Relaxed surfaces of Co2V2O7 (P21/c)

Miller indices refer to the conventional cell with roughly a = 6.6 Å, b = 8.4 Å, c = 9.5 Å, beta = 100.3°. A slab's termination, or an adsorbate's site, needn't be the most stable one. Unless it was free, the lattice is the bulk crystal's, which may come from another functional.

A (010) slab with O added as an adsorbate (8 Co, 29 O and 8 V atoms, net moment 2 μB), relaxed in r2SCAN+U with the first 11 atoms held:
45
Lattice="6.6103 0 0 1.7448 9.3156 0 0 0 25.0033" pbc="T T F"
O 2.695 3.439 5.692
V 2.996 3.488 7.241
O 4.709 3.633 7.606
O 2.802 1.772 7.991
O 6.103 6.441 7.984
O 6.99 9.045 8.039
O 1.831 4.487 8.071
Co 6.394 4.48 8.182
Co 4.946 1.669 8.272
O 6.779 2.32 8.583
V 6.787 7.64 8.91
V 1.601 1.805 9.318
O 1.655 7.046 9.605
O 1.407 0.324 10.124
Co 1.915 5.02 10.127
Co 3.532 7.596 10.137
O 4.545 1.438 10.205
O 3.908 5.569 10.193
O 5.564 8.111 10.249
O 6.494 4.711 10.267
O 2.115 3.002 10.423
V 5.118 4.958 11.248
V 4.217 0.263 11.298
O 2.992 7.636 12.057
O 5.625 0.012 12.225
O 4.69 3.46 12.219
Co 2.656 2.921 12.345
O 2.245 4.962 12.347
Co 1.041 0.327 12.374
O 3.015 0.893 12.357
O 5.43 6.076 12.434
O 0.771 2.343 12.845
V 2.421 6.448 13.155
V 5.909 2.929 13.544
O 7.571 6.98 13.807
Co 7.227 9.095 14.264
O 6.14 4.341 14.395
Co 5.804 6.241 14.357
O 2.652 9.112 14.409
O 5.212 1.748 14.478
O 3.563 6.394 14.523
O 5.506 8.282 14.711
V 3.825 8.118 15.227
O 6.048 6.261 16.048
O 3.602 8.177 16.785

A (010) slab with O added as an adsorbate (8 Co, 29 O and 8 V atoms, net moment 2 μB), relaxed in r2SCAN+U with the first 11 atoms held:
45
Lattice="6.6103 0 0 1.7448 9.3156 0 0 0 25.0033" pbc="T T F"
O 2.695 3.439 5.692
V 2.996 3.488 7.241
O 4.709 3.633 7.606
O 2.802 1.772 7.991
O 6.103 6.441 7.984
O 6.99 9.045 8.039
O 1.831 4.487 8.071
Co 6.394 4.48 8.182
Co 4.946 1.669 8.272
O 6.779 2.32 8.583
V 6.787 7.64 8.91
V 1.6 1.809 9.32
O 1.655 7.05 9.606
O 1.402 0.328 10.13
Co 1.921 5.022 10.115
Co 3.531 7.594 10.143
O 4.564 1.434 10.212
O 3.897 5.576 10.189
O 5.559 8.116 10.245
O 6.507 4.71 10.251
O 2.12 3.007 10.426
V 5.127 4.965 11.234
V 4.22 0.259 11.301
O 2.961 7.623 12.068
O 4.7 3.468 12.224
O 7.362 9.311 12.243
Co 2.673 2.919 12.345
Co 1.034 0.33 12.362
O 3.012 0.893 12.351
O 2.284 4.966 12.413
O 5.465 6.083 12.384
O 0.779 2.342 12.832
V 2.451 6.453 13.201
V 5.921 2.932 13.531
O 7.592 6.95 13.911
Co 7.238 9.131 14.291
O 6.172 4.328 14.403
O 2.646 9.137 14.391
O 5.209 1.772 14.474
Co 5.853 6.235 14.454
O 3.669 6.449 14.521
O 5.507 8.411 14.772
V 3.841 8.191 15.244
O 5.983 6.346 16.224
O 3.582 8.224 16.798

A (010) slab with O added as an adsorbate (8 Co, 29 O and 8 V atoms), relaxed in r2SCAN+U with the first 11 atoms held:
45
Lattice="6.6103 0 0 1.7448 9.3156 0 0 0 25.0033" pbc="T T F"
O 2.695 3.439 5.692
V 2.996 3.488 7.241
O 4.709 3.633 7.606
O 2.802 1.772 7.991
O 6.103 6.441 7.984
O 6.99 9.045 8.039
O 1.831 4.487 8.071
Co 6.394 4.48 8.182
Co 4.946 1.669 8.272
O 6.779 2.32 8.583
V 6.787 7.64 8.91
V 1.6 1.803 9.316
O 1.652 7.038 9.601
O 1.41 0.316 10.099
Co 1.898 5.018 10.138
Co 3.532 7.588 10.148
O 4.617 1.428 10.223
O 3.893 5.55 10.209
O 6.475 4.677 10.262
O 5.577 8.116 10.265
O 2.128 3.002 10.419
V 5.104 4.919 11.248
V 4.239 0.266 11.313
O 2.936 7.653 12.041
O 5.616 0.03 12.316
O 3.011 0.917 12.305
Co 2.661 2.951 12.34
O 4.698 3.446 12.281
Co 1.065 0.295 12.411
O 2.196 4.99 12.364
O 5.445 6.05 12.405
O 0.805 2.293 12.802
V 2.349 6.488 13.181
V 5.971 2.872 13.551
O 7.471 6.982 13.921
Co 7.363 9.033 14.31
O 6.292 4.238 14.446
Co 5.795 6.071 14.352
O 3.485 6.416 14.443
O 2.577 8.951 14.437
O 5.39 1.699 14.554
O 5.526 8.892 14.617
V 4.147 8.139 15.365
O 5.329 6.74 15.886
O 3.845 8.718 16.793

A (010) slab with O added as an adsorbate (8 Co, 29 O and 8 V atoms), relaxed in r2SCAN+U with the first 11 atoms held:
45
Lattice="6.6103 0 0 1.7448 9.3156 0 0 0 25.0033" pbc="T T F"
O 2.695 3.439 5.692
V 2.996 3.488 7.241
O 4.709 3.633 7.606
O 2.802 1.772 7.991
O 6.103 6.441 7.984
O 6.99 9.045 8.039
O 1.831 4.487 8.071
Co 6.394 4.48 8.182
Co 4.946 1.669 8.272
O 6.779 2.32 8.583
V 6.787 7.64 8.91
V 1.601 1.803 9.317
O 1.656 7.047 9.607
O 1.408 0.321 10.124
Co 1.918 5.021 10.128
Co 3.527 7.597 10.144
O 4.541 1.43 10.198
O 3.909 5.573 10.204
O 5.559 8.104 10.246
O 6.498 4.734 10.279
O 2.116 3.004 10.417
V 4.213 0.257 11.292
V 5.123 4.978 11.262
O 2.989 7.622 12.073
O 5.629 0.001 12.205
O 4.691 3.462 12.19
O 3.016 0.897 12.35
Co 2.66 2.916 12.338
Co 1.044 0.314 12.366
O 2.25 4.946 12.357
O 5.411 6.09 12.467
O 0.774 2.319 12.813
V 2.424 6.428 13.171
V 5.915 2.915 13.506
O 7.579 6.958 13.832
Co 7.214 9.099 14.236
O 6.172 4.336 14.316
Co 5.804 6.253 14.397
O 2.629 9.12 14.407
O 5.201 1.751 14.455
O 5.466 8.285 14.534
O 3.542 6.382 14.559
V 3.832 8.13 15.184
O 6.02 6.223 15.974
O 3.726 8.238 16.753

A (010) slab with O2H added as an adsorbate (8 Co, 1 H, 30 O and 8 V atoms, net moment 1 μB), relaxed in r2SCAN+U with the first 11 atoms held:
47
Lattice="6.6103 0 0 1.7448 9.3156 0 0 0 25.0033" pbc="T T F"
O 2.695 3.439 5.692
V 2.996 3.488 7.241
O 4.709 3.633 7.606
O 2.802 1.772 7.991
O 6.103 6.441 7.984
O 6.99 9.045 8.039
O 1.831 4.487 8.071
Co 6.394 4.48 8.182
Co 4.946 1.669 8.272
O 6.779 2.32 8.583
V 6.787 7.64 8.91
V 1.6 1.807 9.319
O 1.655 7.05 9.604
O 1.403 0.327 10.126
Co 1.915 5.018 10.118
Co 3.539 7.59 10.125
O 4.555 1.445 10.214
O 6.499 4.691 10.248
O 3.899 5.569 10.183
O 5.564 8.123 10.248
O 2.118 2.999 10.431
V 5.119 4.943 11.235
V 4.216 0.268 11.302
O 2.989 7.658 12.046
O 5.613 0.014 12.25
O 4.688 3.465 12.26
Co 1.025 0.353 12.366
O 3.007 0.888 12.361
Co 2.659 2.924 12.354
O 2.251 4.98 12.36
O 5.461 6.067 12.371
O 0.774 2.36 12.874
V 2.448 6.468 13.145
V 5.905 2.937 13.584
O 7.614 7.003 13.839
Co 7.198 9.108 14.287
Co 5.867 6.257 14.419
O 2.651 9.11 14.421
O 5.207 1.744 14.509
O 6.134 4.309 14.486
O 3.654 6.422 14.481
O 5.485 8.343 14.912
V 3.796 8.107 15.249
O 6.78 6.597 16.402
O 1.317 5.971 16.61
O 3.369 7.884 16.787
H 1.938 6.671 16.954

A (010) slab with O2H added as an adsorbate (8 Co, 1 H, 30 O and 8 V atoms, net moment 1 μB), relaxed in r2SCAN+U with the first 11 atoms held:
47
Lattice="6.6103 0 0 1.7448 9.3156 0 0 0 25.0033" pbc="T T F"
O 2.695 3.439 5.692
V 2.996 3.488 7.241
O 4.709 3.633 7.606
O 2.802 1.772 7.991
O 6.103 6.441 7.984
O 6.99 9.045 8.039
O 1.831 4.487 8.071
Co 6.394 4.48 8.182
Co 4.946 1.669 8.272
O 6.779 2.32 8.583
V 6.787 7.64 8.91
V 1.6 1.807 9.319
O 1.654 7.051 9.609
O 1.404 0.327 10.128
Co 1.912 5.018 10.12
Co 3.538 7.589 10.133
O 4.552 1.444 10.211
O 3.896 5.564 10.172
O 5.564 8.121 10.248
O 6.497 4.696 10.251
O 2.114 3 10.43
V 5.11 4.941 11.229
V 4.218 0.267 11.3
O 3.006 7.652 12.061
O 5.621 0.016 12.241
O 4.691 3.456 12.247
Co 1.034 0.349 12.371
O 3.012 0.891 12.36
Co 2.661 2.922 12.352
O 2.272 4.972 12.366
O 5.433 6.071 12.369
O 0.776 2.361 12.876
V 2.461 6.46 13.159
V 5.902 2.932 13.577
O 7.613 6.986 13.82
Co 7.216 9.102 14.273
Co 5.839 6.265 14.392
O 2.656 9.125 14.423
O 5.206 1.741 14.505
O 6.115 4.312 14.474
O 3.625 6.42 14.536
O 5.489 8.336 14.832
V 3.816 8.133 15.247
O 6.766 6.229 16.324
O 7.363 7.376 16.63
O 3.513 8.053 16.819
H 1.446 7.152 17.286

A (010) slab with O2H added as an adsorbate (8 Co, 1 H, 30 O and 8 V atoms, net moment 3 μB), relaxed in r2SCAN+U with the first 11 atoms held:
47
Lattice="6.6103 0 0 1.7448 9.3156 0 0 0 25.0033" pbc="T T F"
O 2.695 3.439 5.692
V 2.996 3.488 7.241
O 4.709 3.633 7.606
O 2.802 1.772 7.991
O 6.103 6.441 7.984
O 6.99 9.045 8.039
O 1.831 4.487 8.071
Co 6.394 4.48 8.182
Co 4.946 1.669 8.272
O 6.779 2.32 8.583
V 6.787 7.64 8.91
V 1.6 1.806 9.319
O 1.654 7.052 9.609
O 1.402 0.327 10.135
Co 1.921 5.022 10.115
O 4.558 1.433 10.211
O 3.9 5.579 10.185
Co 3.529 7.594 10.152
O 5.559 8.117 10.245
O 6.508 4.721 10.256
O 2.121 3.004 10.421
V 5.127 4.977 11.238
V 4.219 0.258 11.299
O 2.969 7.62 12.082
O 4.702 3.469 12.213
O 7.367 9.313 12.236
Co 2.675 2.914 12.339
Co 1.033 0.332 12.362
O 3.012 0.889 12.354
O 2.276 4.952 12.382
O 5.444 6.106 12.389
O 0.783 2.352 12.835
V 2.449 6.426 13.191
V 5.925 2.959 13.531
O 7.607 6.924 13.903
O 6.152 4.39 14.341
Co 7.226 9.129 14.264
Co 5.857 6.284 14.392
O 2.649 9.113 14.404
O 5.227 1.783 14.481
O 3.641 6.394 14.547
O 5.512 8.286 14.669
V 3.842 8.127 15.199
O 6.205 6.336 16.221
O 7.286 5.579 16.595
O 3.605 8.129 16.766
H 1.295 6.248 16.942

A (010) slab with O2H added as an adsorbate (8 Co, 1 H, 30 O and 8 V atoms, net moment 3 μB), relaxed in r2SCAN+U with the first 11 atoms held:
47
Lattice="6.6103 0 0 1.7448 9.3156 0 0 0 25.0033" pbc="T T F"
O 2.695 3.439 5.692
V 2.996 3.488 7.241
O 4.709 3.633 7.606
O 2.802 1.772 7.991
O 6.103 6.441 7.984
O 6.99 9.045 8.039
O 1.831 4.487 8.071
Co 6.394 4.48 8.182
Co 4.946 1.669 8.272
O 6.779 2.32 8.583
V 6.787 7.64 8.91
V 1.6 1.806 9.319
O 1.654 7.053 9.61
O 1.399 0.328 10.137
Co 1.924 5.021 10.109
O 4.565 1.431 10.213
O 3.898 5.581 10.187
Co 3.528 7.595 10.158
O 5.557 8.119 10.243
O 6.511 4.722 10.25
O 2.121 3.005 10.421
V 5.132 4.983 11.235
V 4.223 0.256 11.301
O 2.961 7.615 12.09
O 4.704 3.477 12.207
O 7.37 9.303 12.239
Co 2.68 2.915 12.34
Co 1.035 0.335 12.359
O 3.016 0.891 12.353
O 2.287 4.954 12.4
O 5.46 6.12 12.374
O 0.786 2.353 12.835
V 2.462 6.423 13.209
V 5.927 2.964 13.528
O 7.626 6.905 13.955
O 6.149 4.395 14.336
Co 7.241 9.14 14.271
Co 5.851 6.299 14.372
O 2.66 9.113 14.4
O 5.228 1.789 14.481
O 3.693 6.399 14.544
O 5.524 8.314 14.652
V 3.864 8.143 15.199
O 6.135 6.304 16.23
O 7.282 5.644 16.588
H 1.281 6.366 16.83
O 3.621 8.15 16.764

A (010) slab with O2H added as an adsorbate (8 Co, 1 H, 30 O and 8 V atoms, net moment 1 μB), relaxed in r2SCAN+U with the first 11 atoms held:
47
Lattice="6.6103 0 0 1.7448 9.3156 0 0 0 25.0033" pbc="T T F"
O 2.695 3.439 5.692
V 2.996 3.488 7.241
O 4.709 3.633 7.606
O 2.802 1.772 7.991
O 6.103 6.441 7.984
O 6.99 9.045 8.039
O 1.831 4.487 8.071
Co 6.394 4.48 8.182
Co 4.946 1.669 8.272
O 6.779 2.32 8.583
V 6.787 7.64 8.91
V 1.6 1.804 9.317
O 1.654 7.046 9.609
O 1.404 0.325 10.127
Co 1.918 5.022 10.129
O 4.555 1.439 10.204
O 3.908 5.573 10.197
Co 3.527 7.596 10.151
O 5.561 8.112 10.246
O 6.498 4.711 10.265
O 2.116 3.004 10.42
V 5.125 4.966 11.247
V 4.216 0.263 11.295
O 3.001 7.625 12.076
O 5.623 0 12.218
O 4.699 3.463 12.227
O 3.014 0.909 12.346
Co 2.657 2.923 12.338
Co 1.045 0.317 12.367
O 2.259 4.944 12.372
O 5.447 6.079 12.428
O 0.762 2.343 12.832
V 2.439 6.434 13.185
V 5.907 2.918 13.534
O 7.603 6.949 13.855
Co 5.767 6.254 14.337
Co 7.24 9.071 14.255
O 2.645 9.131 14.392
O 5.226 1.735 14.464
O 6.148 4.301 14.468
O 3.581 6.394 14.562
O 5.484 8.355 14.64
V 3.848 8.152 15.199
H 6.005 4.491 16.069
O 6.041 6.324 16.145
O 5.908 5.171 16.81
O 3.676 8.238 16.767

A (010) slab with O2H added as an adsorbate (8 Co, 1 H, 30 O and 8 V atoms, net moment 1 μB), relaxed in r2SCAN+U with the first 11 atoms held:
47
Lattice="6.6103 0 0 1.7448 9.3156 0 0 0 25.0033" pbc="T T F"
O 2.695 3.439 5.692
V 2.996 3.488 7.241
O 4.709 3.633 7.606
O 2.802 1.772 7.991
O 6.103 6.441 7.984
O 6.99 9.045 8.039
O 1.831 4.487 8.071
Co 6.394 4.48 8.182
Co 4.946 1.669 8.272
O 6.779 2.32 8.583
V 6.787 7.64 8.91
V 1.599 1.806 9.319
O 1.651 7.047 9.613
O 1.399 0.327 10.129
Co 1.912 5.021 10.123
Co 3.532 7.586 10.148
O 4.57 1.448 10.216
O 6.498 4.682 10.243
O 3.895 5.565 10.179
O 5.558 8.128 10.244
O 2.119 3.003 10.427
V 5.116 4.934 11.222
V 4.219 0.269 11.3
O 2.98 7.631 12.072
O 7.353 9.307 12.246
O 3.009 0.9 12.35
Co 2.657 2.924 12.346
O 4.692 3.453 12.254
Co 1.034 0.328 12.362
O 2.273 4.963 12.403
O 5.47 6.053 12.359
O 0.759 2.348 12.844
V 2.447 6.457 13.201
V 5.904 2.916 13.553
O 7.609 6.962 13.908
Co 7.246 9.085 14.296
Co 5.779 6.28 14.38
O 2.66 9.148 14.388
O 5.217 1.734 14.477
O 6.169 4.275 14.517
O 3.642 6.449 14.54
O 5.521 8.384 14.844
V 3.841 8.193 15.252
H 6.287 4.406 16.059
O 6.014 6.172 16.475
O 3.553 8.216 16.806
O 6.312 4.968 16.917

A (010) slab with O2H added as an adsorbate (8 Co, 1 H, 30 O and 8 V atoms, net moment 1 μB), relaxed in r2SCAN+U with the first 11 atoms held:
47
Lattice="6.6103 0 0 1.7448 9.3156 0 0 0 25.0033" pbc="T T F"
O 2.695 3.439 5.692
V 2.996 3.488 7.241
O 4.709 3.633 7.606
O 2.802 1.772 7.991
O 6.103 6.441 7.984
O 6.99 9.045 8.039
O 1.831 4.487 8.071
Co 6.394 4.48 8.182
Co 4.946 1.669 8.272
O 6.779 2.32 8.583
V 6.787 7.64 8.91
V 1.6 1.807 9.319
O 1.652 7.048 9.613
O 1.401 0.328 10.128
Co 1.914 5.021 10.123
Co 3.532 7.592 10.146
O 4.566 1.444 10.215
O 6.498 4.686 10.242
O 3.896 5.568 10.176
O 5.561 8.124 10.245
O 2.117 3.004 10.428
V 5.118 4.945 11.22
V 4.22 0.267 11.302
O 2.993 7.64 12.072
O 5.615 0 12.245
Co 2.658 2.928 12.348
O 4.694 3.466 12.253
Co 1.035 0.336 12.371
O 3.01 0.905 12.352
O 2.272 4.967 12.393
O 5.471 6.074 12.351
O 0.761 2.361 12.856
V 2.461 6.458 13.193
V 5.902 2.93 13.559
O 7.63 6.974 13.9
Co 7.248 9.097 14.293
Co 5.805 6.295 14.361
O 2.662 9.16 14.402
O 5.212 1.746 14.479
O 6.146 4.296 14.514
O 3.646 6.442 14.538
O 5.517 8.377 14.81
V 3.842 8.185 15.243
H 6.234 4.441 16.105
O 6.159 6.244 16.417
O 3.582 8.195 16.801
O 6.286 5.033 16.927

A (010) slab with O2H added as an adsorbate (8 Co, 1 H, 30 O and 8 V atoms, net moment 1 μB), relaxed in r2SCAN+U with the first 11 atoms held:
47
Lattice="6.6103 0 0 1.7448 9.3156 0 0 0 25.0033" pbc="T T F"
O 2.695 3.439 5.692
V 2.996 3.488 7.241
O 4.709 3.633 7.606
O 2.802 1.772 7.991
O 6.103 6.441 7.984
O 6.99 9.045 8.039
O 1.831 4.487 8.071
Co 6.394 4.48 8.182
Co 4.946 1.669 8.272
O 6.779 2.32 8.583
V 6.787 7.64 8.91
V 1.6 1.808 9.319
O 1.653 7.049 9.611
O 1.402 0.329 10.129
Co 1.915 5.022 10.121
Co 3.533 7.592 10.146
O 4.568 1.444 10.216
O 6.5 4.688 10.243
O 3.895 5.569 10.18
O 5.561 8.124 10.245
O 2.12 3.005 10.427
V 5.12 4.947 11.223
V 4.221 0.267 11.302
O 2.985 7.638 12.07
O 7.361 9.313 12.245
Co 2.665 2.928 12.345
O 4.698 3.469 12.258
Co 1.037 0.335 12.365
O 3.014 0.903 12.353
O 2.274 4.967 12.404
O 5.474 6.071 12.356
O 0.766 2.356 12.843
V 2.456 6.461 13.196
V 5.916 2.932 13.556
O 7.622 6.973 13.906
Co 7.25 9.099 14.294
Co 5.794 6.296 14.374
O 2.665 9.164 14.395
O 5.228 1.75 14.48
O 6.189 4.294 14.51
O 3.651 6.453 14.534
O 5.524 8.39 14.835
V 3.846 8.195 15.245
H 6.408 4.445 16.052
O 6.106 6.203 16.469
O 3.566 8.198 16.801
O 6.469 5.013 16.897

A (010) slab (8 Co, 28 O and 8 V atoms), relaxed in r2SCAN+U with the first 11 atoms held:
44
Lattice="6.6103 0 0 1.7448 9.3156 0 0 0 25.0033" pbc="T T F"
O 2.695 3.439 5.692
V 2.996 3.488 7.241
O 4.709 3.633 7.606
O 2.802 1.772 7.991
O 6.103 6.441 7.984
O 6.99 9.045 8.039
O 1.831 4.487 8.071
Co 6.394 4.48 8.182
Co 4.946 1.669 8.272
O 6.779 2.32 8.583
V 6.787 7.64 8.91
V 1.599 1.808 9.321
O 1.651 7.05 9.616
O 1.399 0.332 10.135
Co 1.909 5.019 10.116
O 3.89 5.558 10.143
Co 3.537 7.593 10.148
O 4.58 1.448 10.225
O 6.493 4.668 10.229
O 5.566 8.137 10.247
O 2.12 3.002 10.432
V 5.105 4.931 11.192
V 4.231 0.274 11.312
O 2.991 7.659 12.072
O 5.619 0.01 12.275
O 4.694 3.479 12.257
O 5.456 6.106 12.278
Co 1.035 0.361 12.388
O 3.016 0.901 12.361
Co 2.663 2.936 12.357
O 2.272 4.99 12.369
O 0.779 2.392 12.888
V 2.471 6.466 13.184
V 5.915 2.982 13.594
O 7.652 6.978 13.924
Co 5.818 6.327 14.233
Co 7.267 9.137 14.323
O 2.704 9.146 14.432
O 5.232 1.784 14.52
O 6.119 4.387 14.464
O 3.676 6.431 14.512
O 5.581 8.293 14.9
V 3.868 8.146 15.263
O 3.566 8.096 16.812
